Relaxed crystal structures

Na7LuSeS (R-3m), relaxed in r2SCAN:
{"group": "R-3m", "cell": {"a": 3.909, "c": 150.503}, "sites": [["Na", "3a", 0, 0, 0], ["S", "6c", 0, 0, 0.3454], ["Lu", "6c", 0, 0, 0.6884], ["Se", "6c", 0, 0, 0.0327], ["Na", "6c", 0, 0, 0.3787], ["Na", "6c", 0, 0, 0.7329], ["Na", "6c", 0, 0, 0.0866], ["Na", "6c", 0, 0, 0.4401], ["Na", "6c", 0, 0, 0.7933], ["Na", "6c", 0, 0, 0.1467], ["Na", "3b", 0, 0, 0.5]]}

Na7LuSeS (P3m1), relaxed in r2SCAN:
{"group": "P3m1", "cell": {"a": 3.878, "c": 25.536}, "sites": [["Lu", "1a", 0, 0, 0], ["S", "1b", "1/3", "2/3", 0.0587], ["Na", "1a", 0, 0, 0.135], ["Na", "1c", "2/3", "1/3", 0.2575], ["Na", "1b", "1/3", "2/3", 0.3782], ["Na", "1a", 0, 0, 0.496], ["Na", "1c", "2/3", "1/3", 0.6138], ["Na", "1b", "1/3", "2/3", 0.7345], ["Na", "1a", 0, 0, 0.8576], ["Se", "1c", "2/3", "1/3", 0.935]]}

Na7YSeS (P3m1), relaxed in r2SCAN:
{"group": "P3m1", "cell": {"a": 3.944, "c": 25.289}, "sites": [["Y", "1a", 0, 0, 0], ["S", "1b", "1/3", "2/3", 0.0613], ["Na", "1a", 0, 0, 0.1368], ["Na", "1c", "2/3", "1/3", 0.26], ["Na", "1a", 0, 0, 0.3802], ["Na", "1c", "2/3", "1/3", 0.4968], ["Na", "1a", 0, 0, 0.6132], ["Na", "1c", "2/3", "1/3", 0.7332], ["Na", "1a", 0, 0, 0.8561], ["Se", "1c", "2/3", "1/3", 0.9324]]}
